Relaxed structures: amorphous SiO2/HfO2 with an oxide layer of 50% B and 50% Te

Each slab has the added oxide between SiO2 below and HfO2 above. Learned potentials melted, quenched and relaxed it. DFT then relaxed only its middle, for up to 12 steps.

A slab (B4Hf24O110Si24Te4), relaxed in r2SCAN:
166
Lattice="10.5 0 0 0 10.5 0 0 0 29" pbc="T T F"
O 7.074 5.351 5.115
O 8.519 3.264 5.186
O 4.987 6.878 5.275
O 9.658 9.838 5.307
O 0.181 1.954 5.455
O 0.359 4.674 5.467
O 2.232 6.563 5.545
O 10.15 7.222 5.478
O 5.812 2.971 5.553
O 3.707 4.437 5.59
O 7.643 7.976 5.556
Si 7.146 3.866 5.784
Si 6.57 6.749 5.766
Si 9.993 3.36 5.878
Si 3.713 6.039 5.938
Si 0.732 6.16 6.046
Si 9.18 8.419 5.982
Si 0.029 0.477 6.106
O 3.584 1.677 6.198
Si 4.358 3.107 6.287
O 1.559 10.446 6.314
Si 2.772 0.63 7.157
O 7.267 3.893 7.408
O 6.54 6.491 7.354
O 9.819 3.483 7.489
O 3.912 6.239 7.542
O 9.779 0.637 7.551
O 9.44 8.628 7.601
O 0.684 6.24 7.676
O 3.672 9.899 7.758
O 4.418 3.445 7.857
O 2.139 1.494 8.385
Si 8.556 4.02 8.363
Si 5.299 6.483 8.366
Si 9.726 9.904 8.627
O 8.817 5.601 8.686
Si 10.301 6.235 9.025
O 5.236 7.961 8.971
Si 4.174 9.172 9.086
Si 4.404 3.892 9.414
O 5.327 5.259 9.459
O 0.578 10.207 9.536
O 8.44 10 9.611
O 8.357 3.083 9.654
Si 1.391 1.129 9.787
O 2.849 8.605 9.817
O 10.2 7.635 9.88
O 2.908 4.162 10.012
O 0.653 5.302 10.027
O 4.971 10.213 10.015
O 0.27 2.196 10.265
O 4.836 2.664 10.395
O 2.576 1.162 10.902
Si 9.303 2.544 10.855
Si 1.994 5.12 10.93
O 2.931 6.41 11.233
Si 8.294 10.153 11.227
Si 2.855 8.02 11.329
Si 3.91 1.911 11.531
Si 10.351 7.913 11.501
O 8.637 1.223 11.561
Si 5.225 9.9 11.595
O 6.83 9.69 11.774
O 9.395 3.786 11.888
O 1.373 8.333 11.949
O 9.365 9.128 11.902
O 4.205 8.666 12.017
O 9.914 6.529 12.229
O 4.773 0.766 12.306
O 1.315 4.684 12.354
O 3.534 2.938 12.707
Si 10.234 4.975 12.651
B 3.52 2.663 14.078
O 9.68 4.865 14.164
Te 8.127 3.669 14.563
O 2.315 2.545 14.694
O 4.721 2.528 14.729
O 5.73 9.37 15.104
O 9.502 2.503 15.195
Te 7.045 8.127 15.247
O 8.511 9.326 15.208
O 7.152 1.681 15.322
O 3.036 8.213 15.252
O 4.004 6.043 15.631
Te 1.146 8.211 15.556
O 7.467 4.787 15.887
O 0.438 0.487 15.963
O 0.865 6.434 15.967
B 3.842 7.348 16.018
Te 5.46 1.285 16.107
Hf 0.983 2.476 16.094
Hf 8.826 0.568 16.231
O 6.877 7.614 17.108
O 1.885 4.086 17.21
O 4.262 7.625 17.3
O 5.464 2.687 17.379
O 1.334 8.722 17.353
O 7.104 0.454 17.459
Hf 3.802 5.365 17.528
O 2.06 1.653 17.609
O 9.375 4.382 17.622
O 9.765 1.827 17.677
O 9.304 6.931 17.738
Hf 7.708 5.615 17.834
O 9.39 9.793 17.756
Hf 0.432 5.672 17.933
Hf 0.706 0.163 18.198
O 5.699 5.267 18.195
O 2.308 6.33 18.298
B 7.178 0.283 18.845
O 5.075 10.024 18.836
Hf 5.725 8.084 18.991
O 2.741 10.046 18.967
B 3.931 0.181 19.113
Hf 2.153 2.944 19.194
Hf 9.372 3.037 19.218
Hf 9.193 8.36 19.215
Hf 5.721 3.31 19.257
O 3.813 4.065 19.252
O 7.587 4.089 19.326
Hf 2.146 8.076 19.301
O 7.41 9.528 19.398
O 0.548 4.158 19.469
O 3.96 1.487 19.637
O 7.296 1.467 19.6
O 7.436 6.941 19.602
O 0.377 6.875 19.69
O 0.431 9.335 19.706
O 0.533 1.598 19.77
O 4.046 7.287 19.79
O 2.207 2.823 21.364
O 5.712 2.82 21.364
O 9.209 2.823 21.367
O 2.206 8.074 21.366
O 5.711 8.07 21.361
O 9.212 8.071 21.361
O 2.209 0.295 21.563
O 5.711 0.292 21.557
O 9.209 0.294 21.558
O 2.21 5.544 21.561
O 5.71 5.543 21.554
O 9.211 5.543 21.563
Hf 0.458 1.409 21.85
Hf 3.961 1.407 21.846
Hf 7.46 1.409 21.848
Hf 0.461 6.659 21.849
Hf 3.96 6.658 21.845
Hf 7.461 6.657 21.844
Hf 2.21 4.071 22.95
Hf 5.71 4.072 22.947
Hf 5.71 9.32 22.947
Hf 9.209 9.321 22.947
Hf 9.209 4.072 22.953
Hf 2.209 9.322 22.951
O 0.459 2.777 23.324
O 3.959 2.775 23.319
O 7.46 2.777 23.323
O 0.458 8.027 23.324
O 3.962 8.024 23.319
O 7.461 8.026 23.317
O 0.46 5.22 23.377
O 3.961 5.217 23.372
O 7.456 5.22 23.374
O 0.457 10.469 23.375
O 3.961 10.466 23.373
O 7.459 10.468 23.374

A slab (B4Hf24O110Si24Te4), relaxed in r2SCAN:
166
Lattice="10.5 0 0 0 10.5 0 0 0 29" pbc="T T F"
O 1.726 0.815 5.095
O 8.563 4.352 5.149
O 8.873 7.211 5.228
O 9.904 9.843 5.216
O 4.494 1.259 5.294
O 7.326 1.817 5.419
O 9.898 2.016 5.453
O 2.766 3.223 5.476
O 5.592 3.574 5.7
Si 0.227 0.651 5.757
Si 2.967 1.622 5.787
Si 8.563 2.838 5.834
Si 8.208 5.837 5.805
O 6.58 5.995 5.758
Si 5.797 2.002 5.962
O 1.761 5.754 5.981
Si 9.53 8.482 6.044
Si 2.728 4.519 6.43
Si 5.654 4.928 6.566
O 0.451 7.987 6.598
O 4.114 5.325 6.691
Si 1.43 6.865 7.132
O 8.553 8.902 7.257
O 0.432 0.506 7.373
O 2.876 1.287 7.382
O 8.455 3.114 7.448
O 8.64 5.703 7.376
O 5.712 1.647 7.533
O 4.398 9.718 7.714
O 2.188 3.916 7.845
O 2.737 7.598 7.762
O 6.353 4.644 8.012
Si 7.969 4.474 8.222
Si 5.348 0.343 8.414
Si 1.719 0.686 8.357
O 0.811 6.047 8.384
Si 3.361 8.815 8.572
O 6.681 10.021 8.675
Si 8.082 9.222 8.755
O 2.139 9.781 9.005
Si 1.524 4.784 9.053
O 7.889 7.78 9.511
O 1.44 1.67 9.57
O 9.085 10.069 9.722
O 4.691 0.895 9.785
O 8.312 4.346 9.774
O 4.154 8.291 9.85
O 0.415 3.975 9.869
O 2.64 5.274 10.081
Si 0.524 2.538 10.55
O 5.027 5.911 10.649
O 9.574 1.898 10.703
O 4.195 3.3 10.835
Si 3.859 4.859 11.041
Si 4.833 7.486 11.044
Si 9.081 0.414 11.105
Si 4.29 1.696 11.11
Si 7.656 7.485 11.099
Si 8.134 4.474 11.392
O 7.533 5.956 11.55
O 6.23 8.164 11.456
O 7.615 0.656 11.72
O 2.906 1.143 11.725
O 7.108 3.3 11.883
O 8.882 8.152 11.888
O 1.153 2.641 12.051
O 5.302 1.454 12.327
O 3.853 7.57 12.319
O 10.057 10.405 12.329
O 9.414 4.407 12.377
Si 6.837 1.835 12.507
B 2.273 2.037 12.555
O 3.397 5.221 12.569
B 3.203 6.541 12.938
Te 9.666 8.876 13.489
O 2.821 2.339 13.755
O 2.324 6.937 13.873
Te 9.745 3.187 13.981
O 7.127 1.875 14.095
O 0.831 4.237 14.206
O 8.094 9.388 14.251
B 1.915 6.318 15.024
B 7.238 1.05 15.182
O 0.538 2.042 15.343
Te 2.138 3.346 15.35
O 8.907 4.111 15.362
Te 4.195 10.359 15.384
O 6.176 0.205 15.628
O 2.63 5.282 15.558
O 0.82 6.85 15.603
O 0.407 9.602 15.751
O 8.368 0.922 15.906
O 9.073 7.846 16.23
O 3.597 1.233 16.444
Si 0.154 8.097 16.401
O 3.769 8.941 16.493
Hf 7.956 9.449 16.6
Hf 0.087 0.911 17.055
Hf 8.661 4.146 17.389
O 6.992 3.262 17.743
O 8.039 5.981 17.771
O 1.454 2.383 17.857
O 9.552 2.409 17.942
O 0.775 7.939 17.891
O 6.562 9.198 17.878
O 9.33 9.986 17.946
O 1.472 10.311 18.303
O 2.781 6.61 18.459
Hf 2.895 8.674 18.451
Hf 3.137 1.559 18.609
O 10.24 4.727 18.929
O 4.107 10.351 18.901
O 4.358 2.973 19.036
O 5.664 5.402 19.301
Hf 6.232 3.168 19.536
Hf 0.823 6.358 19.472
Hf 7.76 6.43 19.593
Hf 0.339 2.679 19.657
Hf 10.481 9.533 19.674
Hf 5.897 9.769 19.672
O 9.609 7.544 19.786
O 4.407 8.089 19.769
O 9.997 0.961 20.005
O 6.673 1.167 20.031
Hf 4.043 6.141 19.957
O 2.041 1.603 20.244
O 1.695 8.319 20.189
O 7.709 4.526 20.275
O 2.171 4.964 20.263
O 7.08 8.219 20.273
O 0.607 2.952 21.84
O 5.856 2.952 21.846
O 0.605 6.453 21.841
O 5.854 6.454 21.846
O 0.604 9.951 21.841
O 5.853 9.953 21.847
O 3.135 2.953 22.039
O 8.384 2.953 22.043
O 3.133 6.452 22.04
O 8.382 6.456 22.044
O 3.132 9.953 22.04
O 8.381 9.954 22.043
Hf 2.021 1.203 22.324
Hf 7.27 1.204 22.331
Hf 2.022 4.701 22.324
Hf 7.272 4.704 22.33
Hf 2.02 8.202 22.324
Hf 7.268 8.204 22.333
Hf 4.607 2.951 23.43
Hf 9.859 2.953 23.428
Hf 4.605 6.451 23.43
Hf 9.858 6.453 23.427
Hf 4.604 9.952 23.431
Hf 9.857 9.952 23.427
O 0.652 1.204 23.795
O 5.901 1.202 23.803
O 0.653 4.7 23.795
O 5.902 4.702 23.8
O 0.653 8.203 23.798
O 5.901 8.203 23.805
O 3.46 1.203 23.853
O 8.712 1.204 23.856
O 3.461 4.702 23.854
O 8.714 4.705 23.855
O 3.46 8.203 23.852
O 8.713 8.205 23.856

A slab (B4Hf24O110Si24Te4), relaxed in r2SCAN:
166
Lattice="10.5 0 0 0 10.5 0 0 0 29" pbc="T T F"
O 9.453 1.031 5.088
O 2.692 1.472 5.101
O 0.976 9.902 5.08
O 3.265 4.152 5.323
O 4.354 6.725 5.347
O 9.105 8.671 5.287
O 3.424 9.337 5.274
O 8.498 3.562 5.47
Si 9.963 10.041 5.6
O 0.69 3.065 5.719
Si 2.359 10.477 5.696
O 5.934 4.643 5.758
O 8.193 6.123 5.814
Si 9.647 2.476 5.883
Si 2.338 2.895 5.851
Si 4.397 5.188 5.962
Si 4.208 8.184 6.094
Si 7.524 4.675 6.198
Si 8.807 7.499 6.42
O 5.645 8.907 6.372
O 9.979 10.101 7.222
O 2.252 0.192 7.328
O 10.143 7.243 7.284
O 9.347 2.107 7.447
O 2.799 2.696 7.408
O 3.351 7.867 7.447
O 3.961 5.355 7.53
O 7.769 8.031 7.527
O 7.481 0.161 7.574
Si 6.704 9.219 7.557
O 7.533 4.379 7.785
Si 9.003 0.622 8.004
Si 2.952 1.328 8.272
Si 3.072 6.487 8.282
O 1.5 6.109 8.415
O 4.458 0.77 8.536
Si 0.268 7.07 8.76
O 5.966 9.135 8.978
Si 7.429 4.375 9.417
O 9.044 0.625 9.595
O 2.004 1.442 9.575
O 0.821 8.359 9.593
O 3.758 6.698 9.701
Si 5.066 10.271 9.671
O 9.866 6.276 9.817
O 6.405 3.203 9.884
O 8.904 3.994 10.057
O 6.913 5.795 10.076
O 3.969 9.365 10.431
O 5.882 0.682 10.692
Si 9.854 5.042 10.858
Si 3.916 7.798 10.857
Si 1.499 1.181 11.096
Si 9.013 0.991 11.177
Si 6.3 2.178 11.151
Si 1.196 8.569 11.175
O 7.582 8.065 11.332
O 10.474 1.675 11.438
O 0.849 4.59 11.425
Si 6.675 6.703 11.424
O 1.427 10.112 11.43
O 7.832 1.993 11.684
O 5.18 7.271 11.668
O 2.512 7.73 11.653
O 8.733 10.094 11.929
O 2.617 1.87 11.985
O 0.072 7.952 12.116
O 5.173 2.704 12.179
O 9.149 5.527 12.209
B 8.301 8.838 12.2
O 6.903 5.779 12.756
Si 3.755 2.454 12.979
Te 1.731 5.219 13.092
B 8.157 5.453 13.162
O 3.117 3.986 13.254
B 9.929 7.756 13.316
O 8.683 8.27 13.412
O 0 6.958 14.247
O 3.938 1.567 14.255
O 8.523 5.146 14.423
O 0.605 4.536 14.453
Si 9.944 5.63 15.087
O 7.015 7.128 15.699
B 7.039 8.391 15.833
O 7.106 9.636 15.825
Te 3.013 1.345 16.132
Te 8.486 1.076 16.374
O 4.099 10.381 16.492
O 3.994 2.875 16.584
Te 6.225 5.255 16.603
O 9.865 5.921 16.604
O 4.56 6.072 16.694
O 9.848 10.333 16.655
O 9.267 2.75 16.926
O 6.154 3.787 18.014
O 7.956 0.631 18.132
O 2.853 1.292 18.219
O 6.639 6.108 18.237
O 3.203 8.24 18.353
O 0.571 8.341 18.416
O 0.809 4.744 18.516
O 5.715 8.505 18.488
O 5.472 1.188 18.625
Hf 10.055 6.54 18.583
Hf 4.321 10 18.565
Hf 4.341 2.883 18.661
Hf 4.485 6.742 18.724
O 0.108 1.307 18.805
Hf 9.841 3.26 18.845
Hf 9.696 9.889 18.801
O 3.761 4.824 18.851
O 8.617 7.979 18.906
O 8.808 5.108 19.287
Hf 6.936 4.636 19.849
O 8.161 2.839 19.89
Hf 6.962 1.207 19.987
Hf 1.708 1.267 20.031
Hf 1.894 8.31 20.003
Hf 6.994 8.415 20.033
Hf 2.086 4.796 20.093
O 2.978 10.095 20.114
O 2.96 2.894 20.197
O 3.073 6.648 20.305
O 8.237 10.086 20.273
O 5.684 3.047 20.449
O 5.904 6.53 20.449
O 0.511 6.568 20.417
O 0.504 3.107 20.534
O 0.469 9.94 20.479
O 5.685 10 20.5
O 1.643 1.28 22.138
O 6.894 1.279 22.14
O 1.643 4.774 22.136
O 6.892 4.776 22.141
O 1.641 8.279 22.134
O 6.891 8.277 22.139
O 4.365 1.275 22.328
O 9.615 1.283 22.334
O 4.365 4.772 22.333
O 9.613 4.778 22.332
O 4.363 8.273 22.33
O 9.614 8.279 22.334
Hf 0.233 3.03 22.622
Hf 5.483 3.024 22.621
Hf 0.228 6.528 22.618
Hf 5.479 6.524 22.622
Hf 0.229 10.03 22.62
Hf 5.48 10.025 22.621
Hf 2.897 1.274 23.722
Hf 8.146 1.279 23.725
Hf 2.894 4.771 23.722
Hf 8.145 4.776 23.725
Hf 2.892 8.273 23.719
Hf 8.142 8.277 23.724
O 1.602 3.028 24.098
O 4.044 3.021 24.147
O 6.851 3.027 24.098
O 1.598 6.529 24.089
O 4.039 6.522 24.145
O 6.847 6.53 24.096
O 9.29 6.526 24.147
O 1.599 10.025 24.093
O 4.041 10.024 24.143
O 6.849 10.028 24.096
O 9.291 10.029 24.146
O 9.294 3.03 24.151

A slab (B4Hf24O110Si24Te4), relaxed in r2SCAN:
166
Lattice="10.5 0 0 0 10.5 0 0 0 30" pbc="T T F"
O 9.097 1.572 5.496
O 8.231 4.339 5.584
O 7.171 6.848 5.586
O 8.261 9.441 5.641
O 0.413 10.182 5.885
Si 9.341 0.075 6.147
O 3.192 10.084 6.237
Si 8.939 3.014 6.287
O 5.529 4.785 6.256
Si 7.1 5.345 6.266
Si 7.196 8.347 6.273
O 5.653 8.899 6.291
O 5.599 0.946 6.47
O 2.897 3.779 6.709
O 10.487 3.394 6.798
Si 4.717 10.113 6.856
Si 1.708 10.411 6.868
O 1.726 1.472 7.307
O 7.702 2.66 7.311
Si 4.393 4.19 7.314
Si 1.526 3.075 7.372
Si 6.295 1.896 7.608
O 9.164 0.213 7.764
O 7.541 5.536 7.826
O 7.702 8.119 7.803
O 5.116 2.912 8.01
O 1.435 9.415 8.125
O 4.138 5.215 8.547
O 4.487 10.1 8.466
O 6.744 0.899 8.8
Si 7.386 6.855 8.769
O 1.603 3.578 8.905
Si 8.28 0.438 9.085
O 5.848 6.997 9.268
Si 1.426 9.303 9.743
Si 4.937 5.778 9.86
O 8.352 6.718 10.039
O 8.097 9.595 9.979
O 8.833 1.573 10.078
O 0.707 7.902 10.093
Si 4.293 10.085 10.059
O 2.937 9.247 10.33
O 0.64 0.08 10.4
Si 1.563 3.834 10.485
O 4.051 1.085 10.612
O 5.892 4.644 10.571
O 1.149 5.355 10.811
O 5.532 9.406 10.834
O 0.456 2.795 11.018
O 3.978 6.423 10.975
O 2.96 3.367 11.199
Si 0.8 6.855 11.33
Si 7.081 9.543 11.253
Si 0.573 1.261 11.529
Si 8.358 1.617 11.64
Si 8.346 6.89 11.659
Si 3.356 1.903 11.823
O 7.736 3.079 11.84
O 7.265 0.471 12.019
Si 6.712 4.337 11.951
O 9.888 6.888 12.118
O 7.564 8.251 12.096
O 1.979 1.17 12.333
O 7.591 5.639 12.332
O 1.956 7.384 12.324
O 9.72 1.179 12.45
Si 3.449 6.776 12.472
O 4.335 1.906 13.09
O 5.769 4.036 13.203
O 4.465 7.788 13.246
O 3.336 5.399 13.275
Si 4.973 2.972 14.153
B 3.15 4.97 14.552
O 3.719 3.739 14.861
Te 8.243 3.484 15.12
Te 4.821 8.36 15.071
O 5.916 2.295 15.244
O 9.785 4.626 15.399
O 2.456 5.557 15.521
O 3.068 8.376 15.639
O 7.951 7.674 15.668
O 6.959 4.682 15.798
O 5.351 6.81 15.903
O 0.277 7.786 15.892
Te 9.325 8.968 15.987
Te 1.756 0.651 16.069
O 1.538 2.464 16.367
B 9.983 5.224 16.622
O 8.277 2.535 16.68
Hf 7.165 6.378 16.984
Hf 1.903 7.23 17.044
O 0.406 10.441 17.131
O 3.223 0.402 17.236
Hf 2.566 4.071 17.19
O 0.708 5.317 17.202
Hf 6.18 2.82 17.381
O 4.284 3.29 17.518
O 8.997 5.642 17.458
O 8.962 8.896 17.79
O 3.271 5.987 17.907
O 2.457 8.835 18.241
B 3.383 9.858 18.207
O 6.323 1.316 18.504
O 6.574 4.492 18.558
O 6.5 7.228 18.631
O 0.718 7.267 18.831
O 1.645 3.873 18.968
O 4.412 9.944 19.005
Hf 4.816 5.993 19.33
Hf 10.269 9.713 19.282
Hf 10.435 5.375 19.362
O 9.87 1.114 19.545
O 9.372 3.456 19.867
B 10.151 2.298 20.113
Hf 5.47 0.698 20.207
O 8.727 5.943 20.203
O 3.95 7.436 20.229
O 4.012 4.569 20.274
O 8.942 8.88 20.348
O 3.775 1.717 20.378
Hf 7.459 4.165 20.487
Hf 2.056 7.629 20.471
Hf 7.402 7.741 20.515
Hf 2.674 3.258 20.637
O 1.091 9.326 20.783
O 6.415 2.487 20.925
O 1.083 5.852 20.93
O 6.279 5.853 20.943
O 6.22 9.348 20.937
O 0.736 2.444 20.951
O 2.247 0.594 22.61
O 7.499 0.602 22.617
O 2.249 4.098 22.611
O 7.499 4.092 22.616
O 2.248 7.596 22.615
O 7.498 7.596 22.616
O 4.971 0.597 22.806
O 10.22 0.596 22.805
O 4.971 4.095 22.809
O 10.221 4.097 22.808
O 4.972 7.595 22.81
O 10.22 7.597 22.809
Hf 0.835 2.347 23.092
Hf 6.089 2.346 23.102
Hf 0.837 5.847 23.097
Hf 6.085 5.845 23.099
Hf 0.836 9.346 23.096
Hf 6.086 9.347 23.097
Hf 3.499 0.595 24.195
Hf 8.752 0.596 24.2
Hf 3.499 4.094 24.198
Hf 8.752 4.095 24.201
Hf 3.5 7.595 24.199
Hf 8.751 7.596 24.2
O 2.205 2.347 24.565
O 4.647 2.344 24.624
O 7.456 2.349 24.579
O 9.899 2.345 24.621
O 2.205 5.846 24.572
O 4.647 5.844 24.624
O 7.456 5.847 24.572
O 9.898 5.846 24.623
O 4.646 9.345 24.621
O 7.456 9.35 24.57
O 9.898 9.346 24.623
O 2.205 9.35 24.57

A slab (B4Hf24O110Si24Te4), relaxed in r2SCAN:
166
Lattice="10.5 0 0 0 10.5 0 0 0 30" pbc="T T F"
O 8.393 4.509 5.431
O 8.244 7.063 5.42
O 7.973 9.884 5.505
O 0.347 5.81 5.642
O 7.394 2.097 5.773
O 5.726 4.216 5.905
O 3.001 4.612 5.934
Si 9.213 5.822 5.957
O 9.852 1.128 6.109
Si 7.237 3.66 6.209
Si 8.248 0.815 6.281
Si 8.273 8.459 6.262
O 0.649 3.451 6.352
Si 1.443 4.853 6.445
O 4.195 2.248 6.542
Si 4.308 3.884 6.629
O 9.821 8.393 6.699
Si 0.405 1.994 6.989
O 1.873 1.411 7.239
O 1.326 9.439 7.509
Si 3.43 1.327 7.629
O 9.158 5.789 7.584
O 7.431 8.527 7.677
O 3.8 10.243 7.734
O 7.784 0.582 7.835
O 7.485 3.846 7.822
O 1.698 5.361 7.975
Si 0.031 8.687 8.101
O 4.382 4.26 8.233
O 3.086 7.684 8.296
O 10.147 2.132 8.384
Si 2.68 9.255 8.356
Si 8.338 4.94 8.68
Si 7.905 9.722 8.716
Si 1.965 6.646 8.915
O 0.535 7.417 8.972
O 9.495 9.501 9.045
O 3.798 1.893 9.101
Si 4.36 3.33 9.561
O 7.435 5.981 9.596
O 9.243 4.131 9.738
O 6.813 9.722 9.849
Si 9.77 2.583 9.918
O 2.683 9.583 9.98
O 5.794 3.258 10.317
O 8.578 1.565 10.421
O 2.29 6.226 10.402
O 4.942 6.144 10.542
O 3.279 3.828 10.637
Si 6.53 6.263 10.915
O 0.365 2.633 11.101
Si 3.576 6.362 11.367
Si 3.392 9.393 11.434
Si 6.481 9.397 11.376
O 6.721 7.772 11.561
O 4.931 9.906 11.59
Si 6.144 3.524 11.901
O 3.532 7.859 11.9
Si 8.228 1.297 12.004
O 6.753 5.056 11.999
O 7.489 10.336 12.234
Si 3.266 3.782 12.265
O 10.482 8.477 12.274
O 7.192 2.464 12.456
O 2.327 9.969 12.533
O 3.226 5.4 12.624
O 4.756 3.321 12.732
Te 0.461 6.645 12.728
O 9.577 1.451 12.839
O 2.045 2.98 12.819
Si 0.366 2.579 12.854
O 10.194 4.082 13.23
Si 1.121 9.179 13.297
O 1.576 7.677 13.909
O 9.647 6.222 14.01
B 9.556 4.787 14.216
O 0.51 10.124 14.394
O 0.725 2.018 14.459
B 0.915 0.815 14.981
O 8.929 4.372 15.299
Te 5.588 9.5 15.428
O 6.295 0.648 15.594
O 7.035 8.446 15.979
O 1.567 0.616 16.189
O 4.567 9.541 17.111
Te 8.428 1.014 17.232
Te 2.483 1.927 17.244
Hf 8.24 4.68 17.161
O 6.454 5.389 17.212
O 7.74 2.751 17.5
O 4.064 7.172 17.459
O 9.572 9.533 17.47
O 1.117 3.113 17.559
O 9.153 6.507 17.56
Hf 8.138 8.203 17.674
B 4.059 8.439 17.85
O 7.234 10.462 18.296
Hf 5.215 5.941 18.625
O 2.151 0.856 18.743
O 9.769 1.307 18.666
O 6.402 7.957 18.906
O 4.026 4.433 19.004
O 9.192 4.419 19.021
O 1.133 8.037 19.184
O 3.809 8.836 19.15
Hf 10.447 9.803 19.395
Hf 0.172 3.026 19.522
O 4.785 1.298 19.611
O 9.033 8.175 19.603
Hf 5.633 9.885 19.611
O 1.176 4.936 19.673
Hf 10.39 6.496 19.7
O 6.668 5.678 20.039
B 5.263 2.405 20.312
O 6.502 2.853 20.279
Hf 2.904 4.574 20.648
O 1.78 2.697 20.678
Hf 7.923 4.176 20.73
Hf 2.921 0.983 20.763
O 3.701 6.474 20.811
Hf 7.399 7.527 20.813
Hf 2.523 8.204 20.828
O 1.551 10.043 20.788
O 6.749 9.455 21.043
O 9.499 10.332 20.965
O 4.246 2.89 21.157
O 9.569 2.978 21.17
O 8.971 6.047 21.166
O 4.085 9.872 21.381
O 0.84 7.05 21.47
O 6.175 7.128 22.328
O 8.507 8.184 22.506
O 7.931 4.149 22.695
O 2.84 4.622 22.801
O 5.471 1.24 22.91
O 8.178 1.345 22.939
O 5.368 4.687 22.92
O 2.907 8.092 22.925
Hf 9.265 10.152 22.875
O 2.857 1.242 22.961
O 0.086 4.715 23.144
Hf 9.916 6.711 23.127
Hf 4.347 2.969 23.297
Hf 4.453 6.502 23.327
Hf 9.515 2.913 23.404
O 0.158 1.056 23.468
Hf 4.254 10.181 23.64
O 0.179 8.659 23.674
Hf 7.029 7.923 23.998
O 5.053 8.45 24.129
Hf 6.94 4.615 24.322
O 8.332 6.348 24.334
Hf 1.633 4.718 24.446
O 7.768 9.823 24.437
Hf 6.808 1.302 24.475
Hf 1.733 1.438 24.608
Hf 1.874 8.064 24.584
O 2.98 3.039 24.837
O 5.701 3.054 24.805
O 3.059 6.33 24.846
O 5.902 6.289 24.824
O 0.604 6.473 24.888
O 0.503 3.048 25.009
O 8.176 2.972 24.956
O 2.434 10.019 25.032
O 5.191 0.359 25.215
